Relaxed surfaces of LaYSe3 (Fddd)

Miller indices refer to the conventional cell with roughly a = 8.2 Å, b = 11.6 Å, c = 25.3 Å. A slab's termination, or an adsorbate's site, needn't be the most stable one. Unless it was free, the lattice is the bulk crystal's, which may come from another functional.

A (010) slab (8 La, 24 Se and 8 Y atoms), relaxed in r2SCAN+rVV10:
40
Lattice="8.2224 0 0 -4.1112 12.9454 0 0 0 24.4873" pbc="T T F"
Se 7.078 1.325 7.556
Se -0.911 5.148 7.556
Se 3.2 1.332 7.837
Se 2.967 5.141 7.837
La 0.915 7.512 7.759
Se 2.964 9.658 7.825
Se -0.909 9.76 7.825
La 1.14 11.906 7.759
Y 0.913 3.124 8.124
Y 5.253 3.349 8.124
Y -1.043 9.686 10.613
Y 3.098 9.732 10.613
Se 1.038 7.702 10.674
Se 5.089 7.695 10.728
Se -3.033 11.723 10.728
Se 1.017 11.716 10.674
La 3.147 1.013 10.805
La 3.02 5.46 10.805
Se 1.049 3.19 10.894
Se 5.118 3.283 10.894
Se 3.104 9.662 13.594
Se -1.049 9.756 13.594
La 5.203 7.486 13.682
La -3.147 11.932 13.682
Se 3.033 1.223 13.76
Se 7.205 1.229 13.813
Se -1.038 5.244 13.813
Se 3.134 5.25 13.76
Y 5.124 3.214 13.875
Y 1.043 3.259 13.875
Y 2.969 9.597 16.363
Y -0.913 9.821 16.363
La 7.082 1.04 16.729
Se 0.909 3.186 16.662
Se 5.258 3.287 16.662
La -0.915 5.433 16.729
Se 5.255 7.805 16.65
Se -3.2 11.614 16.65
Se 0.911 7.798 16.932
Se 1.144 11.621 16.932

A (001) slab (4 La, 12 Se and 4 Y atoms), relaxed in r2SCAN+rVV10:
20
Lattice="7.1495 0 0 -2.4213 6.727 0 0 0 26.5047" pbc="T T F"
Se 4.129 3.403 8.038
La 1.759 5.045 7.967
Se -0.612 6.687 8.038
Y 2.969 1.682 9.944
Se 0.592 3.406 10.003
Y -1.816 5.045 9.995
Se 2.925 6.685 10.003
Se 1.785 0.053 12.005
Se 4.154 3.311 12.005
La 1.759 5.045 12.262
La 2.969 1.682 14.242
Se 0.574 3.416 14.5
Se 2.943 6.674 14.5
Se 1.803 0.042 16.501
Y -0.605 1.682 16.51
Se 4.136 3.321 16.501
Y 1.759 5.045 16.561
Se 5.34 0.04 18.466
La 2.969 1.682 18.537
Se 0.599 3.324 18.466

A (103) slab (16 La, 48 Se and 16 Y atoms), relaxed in r2SCAN+rVV10:
80
Lattice="11.6984 0 0 0 17.8802 0 0 0 24.8954" pbc="T T F"
Se 7.237 7.34 7.552
Se 10.311 16.28 7.552
Se 4.37 4.591 7.714
Se 1.479 13.531 7.714
Se 10.181 4.344 7.928
Se 7.366 13.284 7.928
Se 1.471 7.175 7.989
La 4.373 7.488 8.041
Se 4.378 16.115 7.989
La 1.476 16.428 8.041
La 10.002 1.341 8.061
Se 1.334 1.588 8.113
Se 7.156 1.796 8.125
Y 1.595 4.445 8.132
La 7.545 10.281 8.061
Se 4.515 10.528 8.113
Se 10.391 10.736 8.125
Y 4.254 13.386 8.132
Y 7.16 4.582 8.182
Y 10.387 13.522 8.182
Y 7.189 1.635 10.913
Se 10.148 1.685 10.942
Se 1.475 4.49 10.881
La 10.188 4.698 10.886
La 1.51 7.573 10.912
Se 7.399 10.625 10.942
Y 10.358 10.575 10.913
Se 4.374 13.431 10.881
La 7.359 13.638 10.886
La 4.34 16.513 10.912
Y 1.372 1.646 10.999
Se 4.281 1.615 10.988
Se 7.219 4.524 10.962
Se 4.503 7.751 11.016
Se 1.569 10.555 10.988
Y 4.478 10.586 10.999
Se 10.328 13.465 10.962
Se 1.346 16.691 11.016
Se 10.251 7.705 11.118
Se 7.296 16.645 11.118
Se 7.296 1.668 13.778
Se 10.251 10.608 13.778
Se 1.346 1.622 13.88
Se 10.328 4.848 13.934
Y 4.478 7.727 13.897
Se 1.569 7.758 13.908
Se 4.503 10.562 13.88
Se 7.219 13.788 13.934
Y 1.372 16.667 13.897
Se 4.281 16.698 13.908
La 4.34 1.8 13.983
La 7.359 4.675 14.01
Se 4.374 4.882 14.014
Se 7.399 7.688 13.954
Y 10.358 7.738 13.983
La 1.51 10.74 13.983
La 10.188 13.615 14.01
Se 1.475 13.822 14.014
Se 10.148 16.628 13.954
Y 7.189 16.678 13.983
Y 10.387 4.79 16.713
Y 7.16 13.73 16.713
Y 4.254 4.927 16.763
Se 10.391 7.576 16.771
Se 4.515 7.784 16.782
La 7.545 8.032 16.835
Y 1.595 13.867 16.763
Se 7.156 16.517 16.771
Se 1.334 16.724 16.782
La 10.002 16.972 16.835
La 1.476 1.885 16.854
Se 4.378 2.198 16.906
La 4.373 10.825 16.854
Se 1.471 11.138 16.906
Se 7.366 5.029 16.968
Se 10.181 13.969 16.968
Se 1.479 4.781 17.181
Se 4.37 13.722 17.181
Se 10.311 2.032 17.343
Se 7.237 10.972 17.343
